Relaxed structures from a DFT study of gaseous ZrCl2Br2; name: dibromodichlorozirconium

They can include metastable forms and fragments. An ion may have rearranged or come apart. Learned potentials proposed many of the starting structures.

The neutral form of ZrCl2Br2 (2 Br, 2 Cl and 1 Zr atoms, singlet), relaxed in ωB97X-D3(BJ):
5
pbc="F F F"
Zr -0.023 -0.025 -0.005
Cl 0.421 -2.133 -0.836
Cl -2.285 0.174 0.411
Br 0.659 1.666 -1.65
Br 1.228 0.318 2.08

The cation of ZrCl2Br2 (2 Br, 2 Cl and 1 Zr atoms, charge +1, doublet), relaxed in ωB97X-D3(BJ):
5
pbc="F F F"
Zr -0.232 -0.248 -0.048
Cl 0.331 -2.304 -0.808
Cl -2.434 0.061 0.371
Br 0.963 1.704 -1.131
Br 1.372 0.788 1.616

The anion of ZrCl2Br2 (2 Br, 2 Cl and 1 Zr atoms, charge -1, doublet), relaxed in ωB97X-D3(BJ):
5
pbc="F F F"
Zr -0.034 -0.033 -0.01
Cl 0.778 -2.102 -0.949
Cl -2.316 0.589 0.468
Br 0.583 1.647 -1.855
Br 0.989 -0.101 2.346
